Relaxed structures from a DFT study of a Si dangling bond (backed by three O) near the interface of SiO2 on Si(001)

They can include metastable forms and reference structures, such as a clean host or a free molecule. Learned potentials proposed many of the starting structures, and made any amorphous part.

A periodic cell (H5O86Si166, charge -1), relaxed in HSE06:
257
Lattice="12.1738 0 0 0 12.1738 0 -0.3008 0.1299 29.8115" pbc="T T T"
O 0.974 8.326 0.038
O 5.982 6.074 0.131
Si 9.38 11.257 0.126
O 3.832 1.374 0.251
Si 2.469 8.955 0.413
O 10.442 10.108 0.511
Si 2.28 0.913 0.558
Si 4.489 5.55 0.64
Si 7.138 10.566 0.649
Si 5.311 1.917 0.712
Si 7.469 6.618 0.69
Si 11.735 7.679 0.66
Si 11.915 3.909 0.765
Si 9.57 3.289 0.931
O 9.876 0.318 1.028
Si 2.336 10.978 1.705
Si 3.527 7.34 1.828
Si 6.129 0.075 1.942
Si 10.92 9.436 1.946
Si 1.128 2.429 1.962
Si 12.11 5.871 2.01
Si 7.214 8.589 1.95
Si 4.831 3.736 2.075
Si 8.421 4.973 2.061
Si 9.67 1.395 2.242
Si 5.331 8.01 3.249
Si 0.528 10.416 3.185
Si 4.187 11.559 3.161
Si 2.93 3.141 3.323
Si 1.778 6.643 3.272
Si 9.048 9.093 3.347
Si 6.647 4.285 3.423
Si 10.255 5.559 3.406
Si 7.812 0.688 3.454
Si 11.595 1.779 3.462
Si 3.553 1.221 4.569
Si 5.996 6.181 4.65
Si 1.135 8.548 4.556
Si 4.759 9.802 4.64
Si 10.883 3.677 4.701
Si 2.373 4.917 4.73
Si 8.447 10.96 4.684
Si -0.042 12.108 4.738
Si 7.208 2.483 4.8
Si 9.659 7.346 4.776
Si 1.787 0.612 6.025
Si 5.333 1.836 6.028
Si 4.207 5.532 6.046
Si 11.53 7.974 6.029
Si 2.936 9.159 5.983
Si 6.598 10.369 6.021
Si 9.069 3.075 6.084
Si 0.526 4.308 6.05
Si 7.803 6.739 6.066
Si 10.265 11.558 6.057
Si 9.669 1.232 7.402
Si 1.145 2.458 7.371
Si 4.777 3.679 7.386
Si 8.43 4.905 7.415
Si -0.07 6.136 7.394
Si 3.57 7.356 7.384
Si 7.206 8.561 7.416
Si 10.882 9.758 7.425
Si 2.361 10.969 7.387
Si 5.986 12.197 7.383
Si 7.821 0.643 8.735
Si 11.494 1.862 8.742
Si 2.956 3.083 8.742
Si 10.27 5.525 8.747
Si 1.754 6.728 8.749
Si 6.6 4.276 8.758
Si 5.389 7.942 8.772
Si 9.043 9.148 8.774
Si 0.532 10.399 8.761
Si 4.172 11.578 8.752
Si -0.078 0.06 10.114
Si 3.56 1.252 10.092
Si 7.228 2.463 10.112
Si 10.894 3.696 10.102
Si 2.371 4.903 10.112
Si 5.984 6.095 10.131
Si 9.633 7.306 10.132
Si 1.122 8.551 10.09
Si 4.784 9.771 10.117
Si 8.432 11.002 10.098
Si 5.388 1.854 11.446
Si 11.474 7.93 11.449
Si 2.945 9.139 11.438
Si 10.253 11.636 11.45
Si 1.741 0.668 11.477
Si 9.057 3.11 11.459
Si 0.562 4.281 11.466
Si 4.168 5.498 11.518
Si 7.811 6.682 11.504
Si 6.607 10.406 11.459
Si 5.994 0.06 12.826
Si 9.67 1.307 12.815
Si -0.042 6.106 12.801
Si 3.527 7.349 12.849
Si 7.18 8.555 12.777
Si 10.824 9.772 12.751
Si 2.328 10.965 12.756
Si 1.182 2.49 12.885
Si 4.802 3.644 12.852
Si 8.437 4.867 12.913
Si 8.981 9.213 14.102
Si 0.492 10.326 14.068
Si 4.134 11.56 14.116
Si 7.821 0.77 14.162
Si 11.486 1.914 14.198
Si 10.344 5.521 14.176
Si 1.729 6.694 14.238
Si 5.368 7.986 14.158
Si 3.042 3.015 14.284
Si 6.576 4.228 14.283
Si 9.705 7.417 15.416
Si 8.357 11.078 15.42
Si -0.106 12.158 15.389
Si 5.97 6.171 15.482
Si 1.046 8.548 15.534
Si 4.764 9.794 15.533
Si 3.592 1.101 15.613
Si 10.916 3.725 15.625
Si 2.496 4.895 15.598
Si 7.133 2.399 15.766
Si 7.931 6.62 16.649
Si 10.277 11.443 16.693
Si 1.767 0.107 16.779
Si 2.822 9.352 16.803
Si 6.424 10.95 16.759
Si 8.886 3.582 16.888
Si 0.671 4.332 16.93
Si 11.246 8.464 16.861
Si 5.512 1.052 17.021
Si 4.299 5.577 17.003
O 8.308 5.099 17.114
O 10.733 9.962 17.211
O 2.297 10.819 17.267
O 0.387 5.787 17.595
H 4.79 4.335 17.669
H 10.039 0.151 17.864
O 7.836 7.653 17.903
O 1.227 0.784 18.146
O 3.051 8.393 18.111
O 6.88 10.173 18.137
O 1.011 3.351 18.18
O 9.249 3.154 18.422
O 11.332 7.852 18.366
Si 4.128 7.296 18.649
Si 7.002 8.703 18.805
Si 11.742 6.378 18.856
O 5.516 8.093 18.913
Si 1.562 2.084 19.028
O 10.419 5.491 19.065
Si 4.527 1.268 19.242
O 3.166 2.204 19.197
Si 9.674 4.174 19.621
O 4.192 11.969 19.756
O 0.51 6.442 20.141
O 3.742 6.649 20.086
O 5.582 2.086 20.17
O 7.787 8.861 20.199
O 0.742 1.961 20.413
O 8.393 4.666 20.44
O 10.727 3.394 20.521
O 6.087 5.79 20.822
Si 3.217 11.219 21.035
O 10.55 0.852 21.134
O 7.973 1.485 21.083
Si 11.511 2.162 21.173
O 8.637 11.162 21.185
Si 4.685 6.388 21.389
H 1.888 8.94 21.433
Si 6.501 2.013 21.493
Si 7.246 4.929 21.526
Si 0.663 7.006 21.647
Si 8.132 9.673 21.558
Si 9.067 0.455 21.669
O 4.443 10.297 21.778
O 1.848 8.06 21.851
O 3.277 0.372 22.123
O 6.676 3.518 22.067
O 11.401 7.613 22.052
O 4.993 7.732 22.205
O 4.034 5.233 22.314
O 9.33 9.031 22.402
O 6.842 9.631 22.497
O 5.834 1.07 22.625
O 0.941 5.713 22.581
Si 5.267 9.274 22.64
O 11.773 2.61 22.706
O 7.77 5.785 22.799
Si 4.275 1.089 23.125
O 3.894 2.668 23.16
O 9.986 4.553 23.199
Si 10.448 8.213 23.184
O 9.024 0.591 23.286
Si 3.914 4.209 23.556
Si 11.036 3.504 23.83
Si 8.976 5.631 23.854
Si 1.15 5.321 24.122
O 9.746 7.032 24.051
O 11.303 9.119 24.227
O 2.516 4.514 24.302
O 4.99 9.389 24.253
O 11.276 0.209 24.497
O 4.206 0.428 24.629
Si 9.854 0.957 24.608
O -0.034 4.343 24.653
O 5.084 4.488 24.657
O 10.162 2.533 24.78
O 1.171 6.669 24.999
O 1.673 11.953 24.974
O 4.807 7.016 25.198
O 8.458 5.112 25.29
Si 5.436 8.472 25.496
Si 0.21 12.119 25.625
O 7.061 8.457 25.671
Si 3.083 12.247 25.722
Si 11.189 9.333 25.832
O 9.055 0.485 25.913
Si 4.973 5.56 25.857
O 9.599 9.371 26.107
O -0.255 10.709 26.314
Si 1.144 7.346 26.455
O 2.269 8.502 26.525
O 0.315 1.269 26.599
O 11.883 8.091 26.628
Si 8.088 9.245 26.641
O 2.91 1.354 26.718
Si 7.79 5.052 26.747
O 6.31 5.682 26.746
O 3.322 10.983 26.705
O 3.73 5.147 26.788
O 7.495 10.742 26.827
O 4.82 8.946 26.927
O 7.521 3.528 27.202
Si 8.297 12.095 27.195
Si 3.327 9.472 27.258
Si 1.573 1.885 27.459
O 1.423 6.161 27.548
O 1.764 3.505 27.64
O 7.287 1.018 27.8
Si 2.504 4.96 27.802
O 8.739 5.871 27.784
O 8.193 8.478 28.061
Si 7.307 2.506 28.423
O 9.342 11.73 28.376
Si 8.747 7.146 28.809
O 1.301 1.182 28.899
O 3.003 9.407 28.852
H -0.165 4.276 29.166
H 6.046 10.48 29.222
O 5.909 2.603 29.257
O 3.164 5.154 29.278
O 8.562 2.8 29.391
O 10.269 7.411 29.361

A periodic cell (H11O172Si332, charge +1), relaxed in HSE06:
515
Lattice="12.1738 12.1738 0 -12.1738 12.1738 0 -0.3008 0.1299 29.8115" pbc="T T T"
O 0.974 8.334 0.038
O 0.976 20.502 0.029
O 5.987 6.085 0.128
Si -2.798 11.266 0.134
Si 9.374 11.264 0.133
O 5.985 18.255 0.136
O -8.351 13.554 0.242
O 3.813 13.552 0.256
Si 2.465 8.956 0.436
Si 2.469 21.133 0.409
O -1.735 10.119 0.517
O -1.738 22.288 0.506
Si 4.499 5.56 0.648
Si -9.903 13.101 0.561
Si 2.264 13.099 0.592
Si -4.705 6.626 0.709
Si -0.441 7.691 0.666
Si -5.04 10.573 0.655
Si 7.132 10.575 0.656
Si -6.872 14.089 0.717
Si 5.292 14.089 0.731
Si 4.496 17.738 0.663
Si -4.702 18.802 0.698
Si -0.436 19.859 0.661
Si -0.265 3.915 0.764
Si -0.26 16.09 0.772
Si -2.61 3.295 0.93
Si -2.605 15.472 0.929
O -2.301 12.509 1.021
O 9.875 12.503 1.022
Si -9.842 10.985 1.697
Si 2.328 10.983 1.718
Si 3.527 7.341 1.84
Si 3.528 19.528 1.837
Si -6.052 12.253 1.948
Si -1.255 21.617 1.943
Si 1.123 2.438 1.968
Si -0.068 5.877 2.008
Si -4.961 8.6 1.96
Si 7.213 8.598 1.955
Si -1.257 9.445 1.953
Si 6.12 12.252 1.953
Si 1.12 14.616 1.987
Si -0.063 18.053 2.013
Si -3.755 4.974 2.068
Si -7.344 15.914 2.075
Si 4.826 15.915 2.088
Si -3.752 17.153 2.062
Si -2.51 13.579 2.242
Si 9.666 13.575 2.242
Si 0.523 10.42 3.195
Si -7.993 11.562 3.161
Si 4.181 11.561 3.171
Si 0.527 22.594 3.18
Si 2.928 3.147 3.324
Si 1.772 6.645 3.276
Si -6.843 8.018 3.257
Si 5.331 8.014 3.255
Si 9.049 9.099 3.348
Si 2.927 15.323 3.338
Si 1.777 18.824 3.276
Si -1.919 5.562 3.409
Si -3.126 9.099 3.354
Si -5.527 16.463 3.423
Si 6.646 16.461 3.431
Si -1.919 17.738 3.409
Si -0.583 1.783 3.463
Si -4.364 12.866 3.454
Si 7.811 12.865 3.456
Si -0.589 13.958 3.472
Si 1.132 8.55 4.56
Si -7.418 9.81 4.644
Si 4.756 9.804 4.646
Si -8.623 13.4 4.568
Si 3.551 13.399 4.577
Si 1.133 20.728 4.556
Si -1.291 3.68 4.703
Si 2.371 4.92 4.733
Si -6.178 6.185 4.654
Si 5.995 6.183 4.651
Si -3.728 10.967 4.686
Si 8.447 10.963 4.685
Si -0.046 12.114 4.745
Si -1.295 15.858 4.707
Si 2.371 17.1 4.738
Si -0.042 24.285 4.735
Si -2.516 7.349 4.778
Si -4.966 14.662 4.8
Si 7.209 14.659 4.804
Si -2.517 19.525 4.777
Si 4.206 5.533 6.047
Si -0.646 7.975 6.032
Si 2.934 9.158 5.986
Si -5.577 10.374 6.023
Si 6.598 10.37 6.022
Si -10.387 12.788 6.023
Si 1.784 12.788 6.03
Si -6.84 14.013 6.027
Si 5.335 14.012 6.032
Si -0.645 20.152 6.029
Si 2.935 21.336 5.984
Si -3.103 3.077 6.086
Si 0.526 4.308 6.053
Si -4.371 6.741 6.068
Si -1.912 11.562 6.061
Si 10.266 11.56 6.055
Si -3.108 15.253 6.088
Si 0.524 16.486 6.054
Si 4.207 17.71 6.051
Si -4.372 18.914 6.066
Si 1.146 2.458 7.37
Si -3.742 4.907 7.416
Si -0.071 6.136 7.394
Si 3.568 7.355 7.385
Si -4.968 8.565 7.414
Si 7.204 8.56 7.415
Si -1.293 9.76 7.424
Si -9.813 10.972 7.385
Si 2.359 10.969 7.387
Si -6.188 12.202 7.383
Si 5.987 12.197 7.384
Si -2.507 13.409 7.404
Si 9.673 13.406 7.401
Si 1.143 14.635 7.372
Si -7.396 15.854 7.385
Si 4.778 15.854 7.386
Si -3.746 17.082 7.417
Si -0.072 18.315 7.394
Si 3.57 19.533 7.385
Si -1.292 21.934 7.424
Si -0.677 1.861 8.742
Si -1.901 5.525 8.748
Si 1.753 6.725 8.748
Si -8 11.58 8.749
Si 4.173 11.575 8.75
Si -4.354 12.82 8.737
Si 7.825 12.814 8.732
Si -0.681 14.038 8.742
Si -9.216 15.255 8.74
Si 2.956 15.256 8.739
Si -1.905 17.701 8.746
Si 1.753 18.905 8.747
Si -6.784 7.945 8.77
Si 5.388 7.94 8.77
Si -3.131 9.15 8.772
Si 0.53 10.398 8.759
Si 6.602 16.45 8.756
Si -5.575 16.45 8.759
Si -3.13 21.319 8.77
Si 0.533 22.574 8.757
Si -1.275 3.696 10.1
Si 2.371 4.899 10.11
Si -2.536 7.309 10.128
Si 1.119 8.548 10.085
Si -7.389 9.772 10.114
Si 4.783 9.767 10.115
Si -3.741 11.003 10.096
Si 8.435 10.997 10.092
Si -12.247 12.232 10.112
Si -0.079 12.233 10.11
Si -8.613 13.424 10.091
Si 3.559 13.422 10.087
Si -4.947 14.639 10.115
Si 7.234 14.635 10.106
Si -1.282 15.872 10.1
Si 2.369 17.077 10.105
Si -6.192 18.269 10.131
Si 5.987 18.271 10.125
Si -2.539 19.481 10.131
Si 1.122 20.728 10.087
Si 2.942 9.134 11.432
Si -1.919 11.633 11.447
Si 10.26 11.623 11.442
Si -6.788 14.027 11.448
Si 5.391 14.022 11.433
Si -0.697 20.104 11.448
Si 2.946 21.317 11.433
Si -3.111 3.104 11.453
Si 0.567 4.277 11.467
Si 4.165 5.495 11.518
Si -4.358 6.683 11.495
Si -0.698 7.929 11.45
Si -5.565 10.405 11.456
Si 6.611 10.396 11.453
Si -10.43 12.84 11.477
Si 1.74 12.838 11.471
Si -3.115 15.282 11.461
Si 0.56 16.456 11.459
Si 4.166 17.675 11.506
Si -4.362 18.853 11.5
Si 2.318 10.957 12.747
Si -0.036 6.104 12.797
Si 3.524 7.347 12.846
Si 7.189 8.55 12.776
Si -4.987 8.553 12.77
Si -1.347 9.772 12.753
Si -9.844 10.964 12.757
Si -6.178 12.232 12.823
Si 5.995 12.225 12.811
Si -2.5 13.475 12.812
Si 9.68 13.467 12.798
Si 4.803 15.817 12.827
Si -0.039 18.28 12.795
Si 3.528 19.525 12.838
Si -1.341 21.943 12.757
Si 1.182 2.486 12.887
Si -3.724 4.869 12.898
Si 1.173 14.662 12.873
Si -7.38 15.816 12.854
Si -3.736 17.042 12.909
Si -6.803 7.985 14.142
Si 5.372 7.978 14.145
Si -3.188 9.205 14.099
Si 8.991 9.199 14.106
Si 0.492 10.326 14.078
Si 4.131 11.545 14.094
Si -8.038 11.561 14.114
Si 7.832 12.92 14.137
Si 0.502 22.493 14.078
Si -0.684 1.886 14.192
Si -1.817 5.507 14.17
Si 1.728 6.7 14.242
Si -4.347 12.93 14.157
Si -0.685 14.081 14.199
Si 6.577 16.413 14.246
Si -1.827 17.695 14.167
Si 1.732 18.874 14.23
Si -9.14 15.196 14.296
Si 3.038 15.198 14.252
Si -5.601 16.399 14.274
Si -2.453 7.406 15.404
Si -3.807 11.069 15.422
Si 8.377 11.07 15.419
Si -0.111 12.154 15.405
Si -2.45 19.582 15.426
Si -0.097 24.318 15.407
Si -6.196 6.171 15.464
Si 1.041 8.548 15.549
Si -7.401 9.789 15.521
Si 4.764 9.783 15.517
Si -6.202 18.341 15.476
Si 1.057 20.717 15.548
Si -1.257 3.693 15.61
Si 2.475 4.905 15.614
Si -8.588 13.274 15.617
Si 3.558 13.273 15.565
Si -1.268 15.896 15.612
Si 2.495 17.068 15.578
Si -5.028 14.573 15.749
Si 7.162 14.587 15.699
Si -4.227 6.603 16.62
Si -4.235 18.78 16.631
Si 6.435 10.924 16.734
Si -1.898 11.433 16.71
Si 10.287 11.429 16.712
Si -9.329 9.346 16.802
Si 2.828 9.355 16.796
Si -5.74 10.93 16.752
Si -10.394 12.262 16.794
Si 1.769 12.27 16.783
Si -3.285 3.568 16.869
Si 0.649 4.298 16.931
Si -0.935 8.456 16.873
Si 5.532 13.228 16.872
Si -3.291 15.75 16.885
Si 0.662 16.503 16.889
Si -0.912 20.632 16.882
Si 4.301 5.576 17
Si -6.643 13.218 16.985
Si 4.308 17.74 16.979
O -3.877 5.078 17.101
O -3.882 17.261 17.126
O -1.438 9.955 17.236
O -1.44 22.123 17.247
O -9.843 10.808 17.307
O 2.342 10.828 17.304
O 0.247 5.708 17.628
O 0.398 17.949 17.587
H -7.388 16.529 17.709
H 4.802 16.513 17.675
O -4.311 7.644 17.874
H -2.139 12.315 17.882
H 10.039 12.312 17.882
O -4.338 19.835 17.877
O 3.073 8.423 18.135
O -5.314 10.156 18.149
O 1.004 15.507 18.14
O 3.107 20.587 18.141
O 1.056 3.32 18.172
O 6.853 10.186 18.157
O -10.905 12.915 18.195
O 1.283 12.926 18.194
O -2.959 3.128 18.417
O -0.869 7.837 18.383
O -2.942 15.313 18.426
O -0.794 20.023 18.395
Si 4.146 7.304 18.629
Si 4.171 19.455 18.627
Si -5.134 8.681 18.787
Si 7.014 8.699 18.784
Si -0.439 18.522 18.839
Si -0.563 6.34 18.866
O 5.532 8.089 18.948
Si 1.588 2.068 19.036
O -6.604 8.033 18.955
Si 4.614 13.647 19.022
Si 1.56 14.276 19.006
O -1.787 17.667 19.009
O -1.944 5.541 19.105
Si -7.564 13.501 19.198
O -8.978 14.339 19.243
O 3.183 14.41 19.174
Si -2.545 4.139 19.62
Si -2.503 16.35 19.598
O -7.842 12.008 19.808
O 4.422 12.177 19.814
O 5.66 14.437 19.999
O 3.723 6.727 20.114
O 3.755 18.861 20.107
O 0.355 6.319 20.173
O -4.33 8.837 20.176
O 7.81 8.845 20.181
O -6.538 14.285 20.179
O 0.467 18.484 20.159
O 0.773 1.949 20.434
O -1.384 3.427 20.448
O 0.788 14.177 20.424
O -3.767 16.85 20.444
O -3.828 4.434 20.539
O -1.419 15.601 20.496
H -10.038 11.008 20.609
O -6.073 17.987 20.827
O 6.047 17.775 20.855
H 2.371 7.931 20.998
H 2.447 20.132 21.032
O -3.463 11.175 21.088
Si -8.702 11.391 21.061
O -1.579 13.056 21.12
O 10.532 13.091 21.124
O 7.872 13.469 21.066
O -4.159 13.679 21.11
Si -0.641 2.207 21.163
O 8.777 11.098 21.179
Si -0.638 14.381 21.166
Si 6.472 14.156 21.347
Si 4.704 6.402 21.38
Si 4.315 11.848 21.357
Si 4.717 18.532 21.384
Si 8.218 9.625 21.529
Si -4.047 9.726 21.496
Si -5.622 14.223 21.508
Si -4.898 17.133 21.534
Si 0.52 6.958 21.641
Si -3.055 12.626 21.642
Si 7.213 16.959 21.604
O 1.691 8.068 21.663
O -7.964 10.095 21.689
Si 9.102 12.584 21.672
Si 0.635 19.049 21.656
O 4.54 10.347 21.768
O 1.815 20.142 21.753
O -0.862 7.653 22.072
O -5.475 15.726 22.083
O -0.735 19.734 22.118
O -7.049 7.704 22.156
O 4.985 7.792 22.163
O -8.806 12.533 22.205
O 3.142 12.532 22.241
O 5.463 13.006 22.213
O 6.626 15.52 22.172
O 4.03 5.284 22.319
O -5.441 9.844 22.29
O 3.969 17.481 22.362
O -2.83 21.105 22.404
O -2.968 9.07 22.479
O 6.899 9.692 22.455
O 0.814 5.712 22.627
Si -6.915 9.262 22.574
O -6.305 13.284 22.646
O 0.888 17.773 22.619
O -0.405 2.653 22.696
Si 5.37 9.259 22.671
O -0.389 14.818 22.704
O -4.384 18.009 22.796
O -4.471 5.667 22.855
O -8.274 14.884 23.145
O 3.934 14.938 23.142
O -2.182 4.585 23.211
Si -1.814 8.245 23.214
Si -7.833 13.335 23.206
O -2.198 16.736 23.206
Si -1.695 20.349 23.232
O -3.113 12.673 23.26
O 9.006 12.758 23.277
Si 4.085 13.384 23.261
Si 3.896 4.254 23.562
Si 3.879 16.491 23.62
Si -1.148 3.519 23.843
Si -1.171 15.667 23.839
Si -3.226 5.615 23.892
Si -3.202 17.811 23.881
O -2.526 7.051 24.054
O -2.404 19.191 24.118
Si 1.102 5.329 24.158
O -0.925 9.132 24.24
O -7.166 9.403 24.172
O 5.045 9.431 24.244
Si 1.086 17.457 24.18
O -0.863 21.31 24.235
O 2.482 4.531 24.269
O 2.469 16.655 24.357
O -0.854 12.418 24.484
O 11.28 12.41 24.481
Si -2.318 13.09 24.592
Si 9.846 13.131 24.609
O -2.051 2.538 24.75
O -0.055 4.329 24.706
O -7.938 12.659 24.68
O 4.199 12.699 24.697
O -2.075 14.679 24.732
O -0.083 16.475 24.719
O -7.113 16.697 24.658
O 5.067 16.709 24.688
O 1.157 6.679 25.024
O -10.486 12.023 24.951
O 1.706 11.998 25.008
O 1.128 18.831 25.008
O 4.825 7.053 25.153
O 4.814 19.228 25.172
O -3.712 5.086 25.326
O -3.757 17.276 25.288
Si -6.731 8.516 25.459
Si 5.465 8.488 25.511
O -5.111 8.509 25.625
Si -11.953 12.163 25.615
Si 0.218 12.152 25.643
O 7.085 8.484 25.659
Si -1 9.362 25.849
Si -9.096 12.292 25.752
Si 3.073 12.272 25.829
Si -0.974 21.545 25.842
Si 4.959 5.604 25.858
O -3.097 12.601 25.894
O 9.043 12.654 25.901
Si 4.979 17.8 25.895
O -2.582 9.408 26.139
O -2.564 21.596 26.105
O -0.242 10.736 26.305
O -0.228 22.921 26.295
Si 1.137 7.372 26.479
O 2.275 8.524 26.517
Si 1.136 19.539 26.462
O 2.277 20.682 26.483
O 0.315 1.31 26.585
O -0.291 8.127 26.636
O 0.329 13.477 26.608
O -0.286 20.302 26.636
Si -4.1 9.262 26.651
Si 8.105 9.27 26.652
O -8.888 11.007 26.702
O 3.362 10.986 26.732
O -9.268 13.569 26.738
O -5.881 17.905 26.742
Si -4.387 5.063 26.787
O 3.693 5.221 26.76
O -5.847 5.75 26.751
O -4.701 10.754 26.844
O 7.484 10.759 26.819
O 2.916 13.553 26.796
Si -4.408 17.248 26.761
O 3.726 17.385 26.799
O -7.36 9.006 26.87
O 4.829 8.953 26.925
Si -8.861 9.489 27.245
Si -3.874 12.097 27.199
Si 8.289 12.108 27.203
O -4.7 15.734 27.213
O 7.455 15.724 27.221
Si 3.335 9.463 27.288
Si -10.614 14.1 27.474
Si 1.556 14.1 27.512
O 1.758 3.546 27.629
O 1.41 6.2 27.577
O 1.769 15.717 27.641
O 1.419 18.365 27.558
Si 2.496 4.997 27.814
O -3.425 5.864 27.812
O -4.87 13.222 27.764
O 7.275 13.212 27.779
Si 2.505 17.173 27.828
O -3.443 18.07 27.771
O -4.016 8.453 28.042
O -3.97 20.667 28.058
O -2.834 11.732 28.378
O 9.332 11.74 28.375
Si -4.872 14.693 28.428
Si 7.283 14.687 28.441
Si -3.431 7.154 28.829
O -9.175 9.394 28.83
Si -3.423 19.333 28.818
O 3.01 9.399 28.866
O -10.891 13.389 28.901
O 1.267 13.39 28.932
H -0.172 4.28 29.164
H -6.128 10.486 29.226
H 6.045 10.492 29.224
H -0.16 16.451 29.174
O 3.183 5.17 29.27
O -6.268 14.763 29.259
O 5.887 14.765 29.267
O 3.168 17.349 29.292
O -1.906 7.441 29.355
O -3.608 14.992 29.378
O 8.551 14.983 29.385
O -1.897 19.592 29.352
